Relaxed structures from a DFT study of one Si atom on free-standing monolayer h-BN with a single N vacancy; the relaxed defect's two sides differ

They can include metastable forms, forms that only their symmetry keeps from distorting, and reference structures, such as a clean host or a free molecule. Many lattices were held, and may come from another functional. Learned potentials proposed many of the starting structures, and made any amorphous part.

A sheet (36 B, 35 N and 1 Si atoms, net moment 1 μB), relaxed in r2SCAN+rVV10:
72
Lattice="14.9898 0 0 -7.4949 12.9816 0 0 0 14" pbc="T T F"
B 7.494 2.884 5.935
N 7.494 4.327 5.912
B 6.244 5.049 5.936
B 8.743 5.049 5.935
B 6.246 0.721 6.016
B 8.741 0.721 6.017
N 6.244 2.163 5.969
N 8.744 2.163 5.97
B 4.995 2.885 6.033
B 9.992 2.885 6.034
N 4.994 4.327 5.969
N 9.993 4.327 5.97
B 3.746 5.05 6.018
B 11.241 5.05 6.016
N -3.747 6.492 5.995
N 3.745 6.492 5.998
N 6.244 6.492 5.97
N 8.743 6.492 5.968
B -2.499 7.212 6.038
B 2.496 7.213 6.042
B 4.994 7.211 6.018
B 7.494 7.212 6.032
B 9.993 7.211 6.015
N -0.001 8.655 6.048
B -0.001 11.539 6.039
N -0.001 12.98 5.996
N 5.001 0 6.123
N 9.986 0 6.127
N -2.502 4.333 6.125
N 2.5 4.333 6.126
N -1.249 6.488 6.07
N 1.246 6.488 6.072
B -0.001 7.211 6.065
N -4.995 8.649 6.123
N 4.992 8.65 6.127
N -2.502 8.657 6.068
N 2.499 8.658 6.072
B -1.251 9.376 6.064
B 1.248 9.376 6.066
N -1.254 10.819 6.068
N 1.251 10.819 6.071
N 3.754 2.168 6.205
N 11.233 2.168 6.207
B -1.249 5.046 6.16
B 1.246 5.046 6.162
N 7.494 8.646 6.204
B -3.751 9.379 6.157
B 3.748 9.379 6.162
B -2.503 11.54 6.158
B 2.5 11.54 6.162
B 3.769 0.724 6.299
B 11.218 0.724 6.302
B 2.511 2.904 6.301
B 12.476 2.904 6.302
N -0.001 4.319 6.285
B 6.235 9.354 6.3
B 8.752 9.354 6.298
N -3.756 10.822 6.281
N 3.753 10.822 6.286
N 2.558 0.014 6.645
N 12.429 0.015 6.649
N 1.291 2.209 6.647
N 13.697 2.209 6.649
B -0.001 2.896 6.567
N 6.227 10.758 6.647
N 8.761 10.758 6.645
B -4.989 11.534 6.564
B 4.986 11.534 6.567
B 1.452 0.839 7.084
B 13.536 0.839 7.086
B 7.494 11.304 7.084
Si 0 0 8.088

A sheet (36 B, 35 N and 1 Si atoms, net moment 1 μB), relaxed in r2SCAN+rVV10:
72
Lattice="14.9898 0 0 -7.4949 12.9816 0 0 0 14" pbc="T T F"
B 13.811 0.547 5.748
B 12.534 2.808 5.745
N 10.001 4.315 5.742
N 12.508 4.273 5.726
B -1.246 5.014 5.729
B 11.255 5.024 5.721
N -1.26 6.466 5.719
N 8.741 6.499 5.719
N 11.234 6.482 5.706
B -2.509 7.202 5.715
B -0.013 7.19 5.748
B 7.493 7.229 5.732
B 9.982 7.231 5.706
N -2.521 8.651 5.737
N 7.484 8.682 5.715
N 9.959 8.693 5.705
B -3.77 9.389 5.75
B 8.705 9.45 5.7
N 8.672 10.936 5.713
B 8.746 0.711 5.841
B 11.248 0.697 5.802
N 13.8 2.033 5.763
N 11.26 2.133 5.766
N 8.754 2.155 5.822
B 7.506 2.883 5.85
B 10.008 2.87 5.775
N -0.001 4.286 5.776
N 2.501 4.312 5.845
N 7.503 4.327 5.805
B 1.244 5.02 5.795
B 3.749 5.039 5.831
B 8.752 5.05 5.753
B 6.252 5.051 5.812
N 1.237 6.466 5.765
N 3.744 6.482 5.787
N 6.248 6.497 5.769
B 2.486 7.191 5.778
B 4.992 7.21 5.777
N -0.02 8.637 5.769
N 2.479 8.634 5.784
N 4.987 8.654 5.777
B -1.269 9.365 5.781
B 1.229 9.357 5.793
B 3.726 9.354 5.792
B 6.234 9.391 5.765
N -3.777 10.832 5.843
N -1.269 10.81 5.843
N 1.227 10.802 5.822
N 3.715 10.794 5.809
N 6.22 10.838 5.792
B -0.017 11.529 5.849
B 2.474 11.522 5.821
B 4.952 11.509 5.802
B 7.384 11.697 5.752
N 4.999 12.942 5.802
N 2.496 12.964 5.825
B 6.252 0.719 5.927
N 6.256 2.162 5.924
B 0.017 2.836 5.877
N 5.004 4.326 5.867
B -2.516 11.536 5.899
B -5.028 11.56 5.94
N -0.001 12.973 5.872
B 2.504 2.877 5.992
B 5.008 2.886 5.953
N -2.495 12.979 5.982
B 3.772 0.726 6.112
N 1.256 2.162 6.097
N 3.761 2.163 6.067
N -4.985 12.978 6.255
B 1.32 0.814 6.614
Si -6.081 12.775 8.3

A sheet (36 B, 35 N and 1 Si atoms, net moment 1 μB), relaxed in r2SCAN+rVV10:
72
Lattice="14.9898 0 0 -7.4949 12.9816 0 0 0 14" pbc="T T F"
Si -7.439 12.948 5.925
B 1.387 0.851 7.091
B 7.449 11.353 7.093
B 13.708 0.738 7.335
N 2.524 0.014 7.467
N 1.302 2.213 7.529
N 6.227 10.745 7.528
N 8.743 10.787 7.467
B -5.001 11.54 7.526
N -1.222 2.156 7.593
B 0.034 2.895 7.632
B 5.003 11.502 7.635
N 5.015 12.959 7.596
B 3.764 0.721 7.727
B 8.751 9.359 7.726
N -3.755 10.82 7.736
B 11.261 0.704 7.77
N 11.268 2.147 7.811
N 3.772 2.164 7.821
B 2.533 2.904 7.793
B 12.514 2.875 7.767
N 0.018 4.321 7.839
N -4.989 8.646 7.842
N 7.505 8.63 7.82
B 6.245 9.333 7.792
B -3.745 9.375 7.826
N 3.76 10.802 7.843
B -2.499 11.534 7.828
N -2.489 12.976 7.845
B 6.258 0.712 7.925
B 8.762 0.708 7.928
B 10.017 2.869 7.911
N -2.478 4.314 7.867
N 10.015 4.311 7.947
B -1.232 5.042 7.888
B 1.266 5.045 7.943
B 11.261 5.037 7.923
N -3.733 6.481 7.937
N -1.238 6.484 7.949
B -2.488 7.208 7.933
B 7.511 7.196 7.95
B 10.006 7.203 7.921
N -2.494 8.652 7.907
B -1.244 9.371 7.931
B 3.758 9.36 7.945
N -1.247 10.813 7.91
B 0.007 11.53 7.938
B 2.511 11.525 7.893
N 0.014 12.972 7.943
N 2.519 12.968 7.873
N 8.767 2.15 7.95
N 6.265 2.153 7.966
B 5.017 2.877 7.952
B 7.516 2.872 7.986
N 2.519 4.331 7.968
N 5.015 4.317 8.035
N 7.516 4.313 8.016
B 3.767 5.043 8.04
B 6.265 5.035 8.04
B 8.764 5.034 7.984
N 1.26 6.484 8.013
N 6.262 6.477 8.034
N 8.761 6.476 7.964
B 0.01 7.206 7.982
B 2.51 7.203 8.043
B 5.01 7.195 8.039
N 0.007 8.649 7.981
N 2.508 8.646 8.015
N 5.003 8.632 7.968
B 1.258 9.367 7.985
N 1.26 10.809 7.955
N 3.76 6.481 8.075

A sheet (36 B and 35 N atoms, net moment 1 μB), relaxed in r2SCAN+rVV10:
71
Lattice="14.9898 0 0 -7.4949 12.9816 0 0 0 14" pbc="T T F"
B 13.838 0.719 6.749
N 12.568 0.002 6.82
B 11.287 0.72 6.846
N 4.962 -0.001 6.875
N 7.493 0.002 6.877
N 10.021 0.004 6.87
B 3.688 0.709 6.902
B 6.226 0.717 6.889
B 8.754 0.719 6.875
N -1.229 2.151 6.92
N 6.23 2.159 6.928
N 8.744 2.162 6.89
N 11.255 2.16 6.864
B 7.487 2.88 6.934
B 9.997 2.88 6.899
B 12.503 2.874 6.923
N 9.993 4.324 6.949
B -1.247 9.379 6.949
N -3.752 10.818 6.914
N -1.249 10.822 6.9
N 1.26 10.825 6.932
B -5.001 11.534 6.944
B -2.505 11.539 6.886
B 0.004 11.541 6.897
B 2.516 11.544 6.925
N -5.081 12.967 6.874
B 1.097 0.64 6.981
N 3.716 2.147 6.985
B -0.007 2.889 7.037
B 4.974 2.873 6.986
N -2.494 4.32 6.976
N 4.984 4.317 7.046
N 7.488 4.324 6.989
B -1.25 5.05 7.022
B 6.237 5.044 7.043
B 8.74 5.046 6.991
B 11.244 5.045 6.972
N -1.249 6.493 7.021
N 8.741 6.492 7.034
N 11.241 6.491 6.992
B -2.499 7.214 6.992
B 0.002 7.215 7.035
B 9.99 7.215 7.012
N -5.002 8.662 7.009
N -2.498 8.656 6.964
N 0.005 8.659 6.992
B -3.749 9.377 6.961
B 1.257 9.382 6.993
N 3.77 10.832 6.996
B 5.024 11.555 6.996
N 1.195 2.105 7.097
B 2.459 2.844 7.07
N -0.003 4.328 7.066
N 2.48 4.302 7.099
B 1.245 5.046 7.093
B 3.734 5.036 7.086
N 1.251 6.492 7.082
N 3.747 6.489 7.104
N 6.244 6.492 7.091
B 2.501 7.217 7.086
B 4.999 7.221 7.108
B 7.493 7.217 7.086
N 2.508 8.662 7.055
N 5.012 8.675 7.118
N 7.497 8.666 7.126
B 3.759 9.389 7.065
B 6.265 9.411 7.145
B 8.739 9.39 7.066
N -6.249 10.842 7.072
N 6.282 10.879 7.172
B 7.537 11.616 7.251
